Relaxed structures: In0.6875Ga0.3125As/In0.625Al0.1875Ga0.1875As on In0.625Al0.375As(001)

Each layer is strained to the substrate's lattice, and an alloy is one quasirandom cell.

Bulk In0.625Al0.1875Ga0.1875As, strained in its (001) plane (3 Al, 16 As, 3 Ga and 10 In atoms), relaxed in r2SCAN+rVV10:
32
Lattice="8.3835 0 0 0 8.3835 0 0 0 11.8291" pbc="T T T"
Ga 4.226 4.226 0.749
In 8.344 4.228 0.733
In 8.343 8.345 0.735
Al 4.226 8.354 0.751
As 2.198 4.204 2.129
As 2.2 8.372 2.126
As 6.178 4.289 2.245
As 6.173 8.282 2.245
In 2.182 2.097 3.697
In 6.221 2.096 3.697
In 2.167 6.288 3.698
Al 6.216 6.286 3.697
As 8.284 6.286 5.028
As 0 2.095 5.145
As 4.292 6.291 5.261
As 4.216 2.095 5.377
In 8.348 4.23 6.647
Ga 4.225 4.228 6.667
Al 4.223 8.35 6.666
In 8.345 8.344 6.65
As 2.198 4.203 8.045
As 2.199 8.373 8.042
As 6.181 4.286 8.158
As 6.175 8.285 8.158
In 2.179 2.097 9.611
In 6.219 2.095 9.614
In 2.162 6.288 9.61
Ga 6.209 6.285 9.611
As 8.28 6.286 10.946
As 8.382 2.096 11.06
As 4.283 6.291 11.175
As 4.212 2.096 11.289

A superlattice of the two layers (5 Al, 48 As, 10 Ga and 33 In atoms), relaxed in r2SCAN:
96
Lattice="8.3835 0 0 0 8.3835 0 0 0 35.6761" pbc="T T T"
In 4.202 4.206 0.728
In 8.373 4.208 0.675
In 8.377 8.369 0.742
Ga 4.21 8.368 0.754
As 6.186 0.015 2.215
As 2.083 4.209 2.231
As 6.302 4.175 2.247
As 2.208 8.363 2.196
In 2.136 2.098 3.767
In 6.254 2.098 3.813
In 2.138 6.285 3.8
In 6.256 6.284 3.756
As 0.014 2.087 5.301
As 8.367 6.297 5.269
As 4.183 2.204 5.417
As 4.22 6.187 5.384
In 8.364 4.21 6.84
In 4.212 8.372 6.832
In 8.36 8.367 6.835
Ga 4.212 4.216 6.856
As 2.199 4.29 8.273
As 2.094 8.288 8.334
As 6.285 0.005 8.417
As 6.185 4.19 8.357
In 2.123 2.105 9.736
Ga 6.248 2.097 9.744
Ga 2.131 6.286 9.724
Ga 6.258 6.287 9.733
As 0.005 6.262 11.03
As 8.28 2.121 11.115
As 4.192 6.37 11.129
As 4.284 2.006 11.213
In 4.209 4.209 12.631
Ga 4.214 8.361 12.606
In 8.37 8.362 12.611
In 8.364 4.214 12.664
As 2.211 0.009 14.045
As 6.18 8.357 14.077
As 2.113 4.178 14.171
As 6.268 4.21 14.205
In 2.163 2.061 15.702
In 6.229 2.06 15.67
In 2.16 6.318 15.655
In 6.227 6.319 15.713
As 0.017 6.317 17.138
As 8.37 2.065 17.155
As 4.176 6.303 17.336
As 4.216 2.083 17.355
Ga 4.203 4.207 18.675
In 8.366 4.202 18.663
Al 4.2 8.373 18.696
In 8.364 8.372 18.726
As 2.21 0.017 20.107
As 2.199 4.175 20.082
As 6.178 4.288 20.148
As 6.161 8.282 20.173
In 6.218 2.101 21.613
In 2.17 6.281 21.621
Al 6.213 6.281 21.612
In 2.187 2.102 21.678
As 8.281 6.284 22.941
As 8.368 2.095 23.079
As 4.295 6.288 23.178
As 4.234 2.096 23.317
Ga 4.227 4.232 24.585
In 8.34 4.234 24.565
Al 4.224 8.345 24.587
In 8.337 8.338 24.569
As 2.197 4.204 25.949
As 2.196 8.372 25.954
As 6.177 4.289 26.069
As 6.171 8.282 26.076
In 2.183 2.102 27.516
In 6.218 2.1 27.518
In 2.165 6.283 27.515
Ga 6.207 6.28 27.516
As 8.278 6.269 28.835
As 8.382 2.114 28.956
As 4.287 6.286 29.076
As 4.214 2.102 29.196
In 8.336 8.343 30.415
Ga 4.228 4.231 30.491
In 8.337 4.235 30.476
Al 4.23 8.351 30.466
As 2.182 8.351 31.796
As 2.196 4.218 31.866
As 6.192 8.281 31.939
As 6.176 4.293 32.003
In 2.159 2.062 33.357
In 6.238 2.069 33.416
In 2.149 6.316 33.422
Al 6.235 6.319 33.423
As 8.285 6.307 34.788
As 0.024 2.079 34.855
As 4.293 6.393 34.944
As 4.179 1.988 35.013
